Relaxed point defects in Zr6SiSb2 (Immm)

Each is one defect in a periodic cell, named by the atoms that it adds and removes. Nearby atoms may have rearranged, and its site needn't be the most stable one. Unless it was free, the lattice is the bulk crystal's, which may come from another functional.

One interstitial O atom (OSb12Si6Zr36), relaxed in r2SCAN with the lattice free:
55
Lattice="6.1683 -6.0396 7.8796 -6.1683 -6.0396 -7.8796 24.6732 0 15.7591" pbc="T T T"
Zr -1.813 -6.051 -2.741
Zr 1.818 -6.051 -2.741
Si 0.002 -8.053 -2.094
Si 0.002 -4.027 -2.098
Zr 0.002 -10.05 -0.019
Zr 1.986 -8.053 -0.018
Zr 0.002 -6.055 -0.019
Zr 4.09 -6.057 -0.009
Zr 1.969 -4.034 -0.001
Zr 0.002 -2.013 -0.001
Sb 4.073 -8.053 2.231
Sb 4.07 -4.025 2.214
Zr 6.171 -10.064 2.955
Zr 6.171 -6.041 2.955
Zr 6.171 -2.013 3.002
Zr 4.355 -4.015 5.138
Zr 7.987 -4.015 5.138
Zr 4.339 -8.053 5.156
Zr 8.003 -8.053 5.156
Sb 10.19 -10.11 5.622
Sb 10.19 -5.995 5.622
Sb 14.488 -5.995 5.622
Sb 10.248 -2.013 5.635
Si 6.171 -6.038 5.782
O 12.339 -8.053 7.06
Zr 12.339 -10.095 7.914
Zr 10.264 -8.053 7.882
Zr 14.414 -8.053 7.882
Zr 8.137 -6.032 7.878
Zr 12.339 -6.01 7.914
Zr 16.541 -6.032 7.878
Zr 10.258 -4.009 7.871
Zr 14.42 -4.009 7.871
Zr 12.339 -2.013 7.882
Si 18.507 -6.033 9.973
Sb 14.44 -10.065 10.094
Sb 10.238 -6.041 10.094
Sb 14.44 -6.041 10.094
Sb 14.437 -2.013 10.11
Zr 16.691 -8.053 10.597
Zr 20.324 -8.053 10.597
Zr 16.68 -4.018 10.597
Zr 20.335 -4.018 10.597
Zr 18.507 -10.091 12.794
Zr 18.507 -6.015 12.794
Zr 18.507 -2.013 12.78
Sb 20.598 -8.053 13.514
Sb 20.656 -4.07 13.501
Zr 22.692 -8.053 15.741
Zr 20.589 -6.057 15.75
Zr 22.71 -4.034 15.758
Si 24.676 -8.053 17.832
Si 24.676 -4.032 17.853
Zr 22.849 -6.048 18.476
Zr 26.503 -6.048 18.476
